Relaxed crystal structures

CsNiCuP2 (P4/nmm), relaxed in r2SCAN:
{"group": "P4/nmm", "origin": 2, "cell": {"a": 3.939, "c": 13.907}, "sites": [["Cs", "2c", 0.25, 0.25, 0.7496], ["Ni", "2a", 0.75, 0.25, 0], ["Cu", "2b", 0.75, 0.25, 0.5], ["P", "2c", 0.25, 0.25, 0.0726], ["P", "2c", 0.25, 0.25, 0.4149]]}

Cs2ThNi6P6 (I4/mmm), relaxed in r2SCAN:
{"group": "I4/mmm", "cell": {"a": 3.86, "c": 38.444}, "sites": [["Th", "2a", 0, 0, 0], ["Cs", "4e", 0, 0, 0.3413], ["Ni", "8g", 0, 0.5, 0.0681], ["Ni", "4d", 0, 0.5, 0.25], ["P", "4e", 0, 0, 0.4621], ["P", "4e", 0, 0, 0.0962], ["P", "4e", 0, 0, 0.2223]]}

ThNi2P2 (I4/mmm), relaxed in r2SCAN:
{"group": "I4/mmm", "cell": {"a": 3.869, "c": 10.311}, "sites": [["Th", "2a", 0, 0, 0], ["Ni", "4d", 0, 0.5, 0.25], ["P", "4e", 0, 0, 0.3614]]}

CsLaNi4P4 (P4/nmm), relaxed in r2SCAN:
{"group": "P4/nmm", "origin": 2, "cell": {"a": 3.892, "c": 24.526}, "sites": [["Cs", "2c", 0.25, 0.25, 0.858], ["La", "2c", 0.25, 0.25, 0.3928], ["Ni", "2a", 0.75, 0.25, 0], ["Ni", "4f", 0.75, 0.25, 0.2829], ["Ni", "2b", 0.75, 0.25, 0.5], ["P", "2c", 0.25, 0.25, 0.0424], ["P", "2c", 0.25, 0.25, 0.2395], ["P", "2c", 0.25, 0.25, 0.6717], ["P", "2c", 0.25, 0.25, 0.5453]]}

KLaNi4P4 (P4/nmm), relaxed in r2SCAN:
{"group": "P4/nmm", "origin": 2, "cell": {"a": 3.868, "c": 23.141}, "sites": [["K", "2c", 0.25, 0.25, 0.8659], ["La", "2c", 0.25, 0.25, 0.3846], ["Ni", "2a", 0.75, 0.25, 0], ["Ni", "4f", 0.75, 0.25, 0.2672], ["Ni", "2b", 0.75, 0.25, 0.5], ["P", "2c", 0.25, 0.25, 0.046], ["P", "2c", 0.25, 0.25, 0.2207], ["P", "2c", 0.25, 0.25, 0.6837], ["P", "2c", 0.25, 0.25, 0.5485]]}

CsSrLaNi6P6 (P4/nmm), relaxed in r2SCAN:
{"group": "P4/nmm", "origin": 2, "cell": {"a": 3.886, "c": 35.699}, "sites": [["Cs", "2c", 0.25, 0.25, 0.9023], ["La", "2c", 0.25, 0.25, 0.2702], ["Sr", "2c", 0.25, 0.25, 0.5783], ["Ni", "2a", 0.75, 0.25, 0], ["Ni", "4f", 0.75, 0.25, 0.1945], ["Ni", "4f", 0.75, 0.25, 0.3445], ["Ni", "2b", 0.75, 0.25, 0.5], ["P", "2c", 0.25, 0.25, 0.0292], ["P", "2c", 0.25, 0.25, 0.1647], ["P", "2c", 0.25, 0.25, 0.7743], ["P", "2c", 0.25, 0.25, 0.6872], ["P", "2c", 0.25, 0.25, 0.3748], ["P", "2c", 0.25, 0.25, 0.4695]]}

CsCaLaNi6P6 (P4/nmm), relaxed in r2SCAN:
{"group": "P4/nmm", "origin": 2, "cell": {"a": 3.879, "c": 34.081}, "sites": [["Cs", "2c", 0.25, 0.25, 0.8973], ["La", "2c", 0.25, 0.25, 0.285], ["Ca", "2c", 0.25, 0.25, 0.5688], ["Ni", "2a", 0.75, 0.25, 0], ["Ni", "4f", 0.75, 0.25, 0.2046], ["Ni", "4f", 0.75, 0.25, 0.3632], ["Ni", "2b", 0.75, 0.25, 0.5], ["P", "2c", 0.25, 0.25, 0.0309], ["P", "2c", 0.25, 0.25, 0.1727], ["P", "2c", 0.25, 0.25, 0.7628], ["P", "2c", 0.25, 0.25, 0.6708], ["P", "2c", 0.25, 0.25, 0.3967], ["P", "2c", 0.25, 0.25, 0.466]]}

CsSr2LaNi8P8 (P4/nmm), relaxed in r2SCAN:
{"group": "P4/nmm", "origin": 2, "cell": {"a": 3.887, "c": 46.806}, "sites": [["Cs", "2c", 0.25, 0.25, 0.9255], ["La", "2c", 0.25, 0.25, 0.206], ["Sr", "2c", 0.25, 0.25, 0.6782], ["Sr", "2c", 0.25, 0.25, 0.4409], ["Ni", "2a", 0.75, 0.25, 0], ["Ni", "4f", 0.75, 0.25, 0.1484], ["Ni", "4f", 0.75, 0.25, 0.2627], ["Ni", "4f", 0.75, 0.25, 0.3815], ["Ni", "2b", 0.75, 0.25, 0.5], ["P", "2c", 0.25, 0.25, 0.0223], ["P", "2c", 0.25, 0.25, 0.1256], ["P", "2c", 0.25, 0.25, 0.8279], ["P", "2c", 0.25, 0.25, 0.7615], ["P", "2c", 0.25, 0.25, 0.2859], ["P", "2c", 0.25, 0.25, 0.3582], ["P", "2c", 0.25, 0.25, 0.5952], ["P", "2c", 0.25, 0.25, 0.5233]]}

CsSr2LaNi8P8 (P4/nmm), relaxed in PBEsol:
{"group": "P4/nmm", "origin": 2, "cell": {"a": 3.877, "c": 45.112}, "sites": [["Cs", "2c", 0.25, 0.25, 0.9246], ["La", "2c", 0.25, 0.25, 0.2069], ["Sr", "2c", 0.25, 0.25, 0.6778], ["Sr", "2c", 0.25, 0.25, 0.4409], ["Ni", "2a", 0.75, 0.25, 0], ["Ni", "4f", 0.75, 0.25, 0.15], ["Ni", "4f", 0.75, 0.25, 0.2632], ["Ni", "4f", 0.75, 0.25, 0.3817], ["Ni", "2b", 0.75, 0.25, 0.5], ["P", "2c", 0.25, 0.25, 0.0232], ["P", "2c", 0.25, 0.25, 0.1263], ["P", "2c", 0.25, 0.25, 0.8249], ["P", "2c", 0.25, 0.25, 0.7622], ["P", "2c", 0.25, 0.25, 0.2873], ["P", "2c", 0.25, 0.25, 0.3573], ["P", "2c", 0.25, 0.25, 0.594], ["P", "2c", 0.25, 0.25, 0.5244]]}

CsBa2LaNi8P8 (P4/nmm), relaxed in r2SCAN:
{"group": "P4/nmm", "origin": 2, "cell": {"a": 3.894, "c": 48.671}, "sites": [["Cs", "2c", 0.25, 0.25, 0.9285], ["La", "2c", 0.25, 0.25, 0.1976], ["Ba", "2c", 0.25, 0.25, 0.6865], ["Ba", "2c", 0.25, 0.25, 0.4381], ["Ni", "2a", 0.75, 0.25, 0], ["Ni", "4f", 0.75, 0.25, 0.1424], ["Ni", "4f", 0.75, 0.25, 0.2519], ["Ni", "4f", 0.75, 0.25, 0.376], ["Ni", "2b", 0.75, 0.25, 0.5], ["P", "2c", 0.25, 0.25, 0.0213], ["P", "2c", 0.25, 0.25, 0.1207], ["P", "2c", 0.25, 0.25, 0.8347], ["P", "2c", 0.25, 0.25, 0.7712], ["P", "2c", 0.25, 0.25, 0.2742], ["P", "2c", 0.25, 0.25, 0.3537], ["P", "2c", 0.25, 0.25, 0.6017], ["P", "2c", 0.25, 0.25, 0.5224]]}

CsSr2LaNi8P8 (P4mm), relaxed in r2SCAN:
{"group": "P4mm", "cell": {"a": 3.881, "c": 23.47}, "sites": [["Cs", "1a", 0, 0, 0], ["La", "1b", 0.5, 0.5, 0.2631], ["Sr", "1a", 0, 0, 0.4947], ["Sr", "1b", 0.5, 0.5, 0.7318], ["Ni", "2c", 0.5, 0, 0.148], ["Ni", "2c", 0.5, 0, 0.3765], ["Ni", "2c", 0.5, 0, 0.6138], ["Ni", "2c", 0.5, 0, 0.8511], ["P", "1b", 0.5, 0.5, 0.1024], ["P", "1a", 0, 0, 0.1959], ["P", "1a", 0, 0, 0.3281], ["P", "1b", 0.5, 0.5, 0.4228], ["P", "1b", 0.5, 0.5, 0.5671], ["P", "1a", 0, 0, 0.6607], ["P", "1a", 0, 0, 0.805], ["P", "1b", 0.5, 0.5, 0.8967]]}

CsSr2LaNi8P8 (P4/nmm), relaxed in r2SCAN:
{"group": "P4/nmm", "origin": 2, "cell": {"a": 3.963, "c": 44.758}, "sites": [["Cs", "2c", 0.25, 0.25, 0.9235], ["Sr", "2c", 0.25, 0.25, 0.2138], ["Sr", "2c", 0.25, 0.25, 0.6658], ["La", "2c", 0.25, 0.25, 0.4474], ["Ni", "2a", 0.75, 0.25, 0], ["Ni", "4f", 0.75, 0.25, 0.1528], ["Ni", "4f", 0.75, 0.25, 0.2741], ["Ni", "4f", 0.75, 0.25, 0.3941], ["Ni", "2c", 0.25, 0.25, 0.5242], ["P", "2b", 0.75, 0.25, 0.5], ["P", "2c", 0.25, 0.25, 0.0223], ["P", "2c", 0.25, 0.25, 0.1299], ["P", "2c", 0.25, 0.25, 0.8242], ["P", "2c", 0.25, 0.25, 0.7494], ["P", "2c", 0.25, 0.25, 0.2977], ["P", "2c", 0.25, 0.25, 0.3704], ["P", "2c", 0.25, 0.25, 0.5795]]}
